Computed properties of CuSiPS (R3m)

CuSiPS was modelled from CuSiAsS (R3m; itself a constructed crystal) by replacing As by P.

We optimised the atoms and lattice with plane-wave r2SCAN in VASP, keeping the symmetry. For comparison we relaxed it with the hybrid HSE06 (VASP) and PBEsol (VASP).

Computing times, on virtual CPUs of a shared Intel Xeon server
Method | k-points | One run
r2SCAN (VASP) | 8×8×8 | 2.8 min on 1 CPU
PBEsol (VASP) | 8×8×8 | 38 s on 1 CPU
HSE06 (VASP) | 4×4×4 | 5.7 min on 1 CPU
PBE0 (VASP) | 5×5×5 | 2.9 min on 4 CPUs
RPA@r2SCAN (VASP) | n/a | 70 min on 16 CPUs
One run is the wall time to compute the 4-atom cell from scratch, at fixed geometry with those k-points, plus any analysis of its bands, orbitals and charges, which differs between methods. Semilocal runs correct the energies, forces and stresses of HSE06 (VASP) for a coarse k-mesh, and a single run's time leaves them out. The RPA's time for a cell covers about twenty starts of its program, on the primitive cell and several k-meshes, which count as one run.

The formation energy's elemental references include orthorhombic P and the S8 molecule. Optical values are for the mean permittivity over polarisations, from direct transitions, broadened by 0.1 eV or more, and lack excitons, local fields and phonons. They have a k-mesh of their own (16×16×16), which can leave them a few per cent off. For HSE06 they come from its own bands, often on a coarser mesh. The onset of absorption is not the band gap. In tests on known crystals, it was typically 23% too low in PBEsol and 8% too low in r2SCAN, but 9% too high with the hybrid HSE06. In tests on transparent crystals, the index at 589 nm was typically 11% too high in PBEsol and 6% too high in r2SCAN, and 3 or 4% off with the hybrid HSE06. The HSE06 k-mesh is coarse, which can put its gap about 0.05 eV off.

data_CuSiPS
_symmetry_space_group_name_H-M 'R3m'
_symmetry_Int_Tables_number 160
_cell_length_a 3.671
_cell_length_b 3.671
_cell_length_c 18.157
_cell_angle_alpha 90
_cell_angle_beta 90
_cell_angle_gamma 120
loop_
_atom_site_label
_atom_site_fract_x
_atom_site_fract_y
_atom_site_fract_z
Si1 0 0 0.5126
S1 0 0 0.6278
Cu1 0 0 0.0056
P1 0 0 0.1281

Cu has 1 P at 2.22 and 3 S at 2.27 Å; Si has 3 P at 2.31 and 1 S at 2.09 Å.

Property | r2SCAN | HSE06 | PBEsol
Band gap (eV) | 0.36 | 1.04 | 0.09
Formation energy (eV/atom) | −0.427 | −0.418 | −0.371
Volume per atom (Å³) | 17.66 | 17.83 | 17.46
Onset of strong absorption (10 per μm), in eV | 2.16 | 2.97 | 1.92
Reflectance at 589 nm (%) | 31.1 | 26.7 | 35.1
Refractive index at 589 nm | 3.46 | 3.13 | 3.80

In r2SCAN the gap is indirect; the valence edge is mainly Cu d and S p; the conduction edge is mainly Cu d, Si s and P s. PBE0 typically makes a semiconductor's gap 0.5 eV too wide. The hybrid PBE0 in the program VASP disagrees on the band gap, giving 1.68 eV.

At 0 K, PBEsol finds no imaginary vibration at the zone centre. The RPA's numerical error is about 5 meV per atom in a crystal with a clear gap and 15 in one without, or at times three times that, so it doesn't resolve smaller differences. In RPA@r2SCAN (VASP), at the r2SCAN geometry, this crystal's formation energy from the elements is −0.452 eV/atom.